Relaxed structures: Amm2 BaTiO3(100) on Fd-3m C(100)

2 cells of BaTiO3(100) on 5 of C(100), with [010] along [01-3]; the film is strained by −0.7% and −1.0% in the plane and +0.9% along its normal. The learned potential PET-MAD placed the film on the substrate, for up to three pairs of terminations. DFT then relaxed up to 6 Å on each side of the interface, with the rest of the substrate held and the rest of the film rigid, and the same atoms of each slab alone.

The strained slab of Amm2 BaTiO3(100) alone (10 Ba, 30 O and 10 Ti atoms), relaxed in r2SCAN+rVV10:
50
Lattice="2.5165 5.0329 0 -5.0329 2.5165 0 0 0 32" pbc="T T F"
O -1.85 2.477 7.035
O -4.391 3.683 7.035
O -0.617 4.941 7.035
O -3.107 6.25 7.035
Ti -0.174 3.179 7.152
Ti -1.432 6.954 7.152
O -0.046 3.115 9.034
Ba -2.615 4.399 8.954
Ba 1.16 5.658 8.954
O -1.304 6.89 9.034
O 0.593 1.201 11.037
O -1.906 2.495 11.037
O 1.869 3.753 11.037
O -0.665 4.975 11.037
Ti -0.173 3.178 11.051
Ti -1.431 6.953 11.051
O -0.048 3.116 13.027
Ba -2.628 4.405 13.026
Ba 1.146 5.663 13.026
O -1.306 6.891 13.027
O -1.9 2.504 15.028
Ti -0.181 3.179 15.027
O -4.432 3.715 15.029
O 1.874 3.762 15.028
O -0.657 4.973 15.029
Ti -1.439 6.953 15.027
O -0.048 3.116 17.032
Ba -2.628 4.405 17.031
Ba 1.146 5.663 17.031
O -1.306 6.891 17.032
O -1.9 2.504 19.034
Ti -0.181 3.179 19.032
O -4.432 3.715 19.034
O 1.874 3.762 19.034
O -0.657 4.973 19.034
Ti -1.439 6.953 19.032
O -0.052 3.119 21.018
Ba -2.62 4.401 21.013
Ba 1.155 5.659 21.013
O -1.311 6.894 21.018
O 0.57 1.224 23.059
O -1.94 2.498 23.057
Ti -0.116 3.155 23.069
O 1.835 3.756 23.057
O -0.689 4.999 23.059
Ti -1.374 6.929 23.069
Ba -2.61 4.398 24.933
Ba 1.165 5.656 24.933
O -0.058 3.121 24.972
O -1.316 6.895 24.972
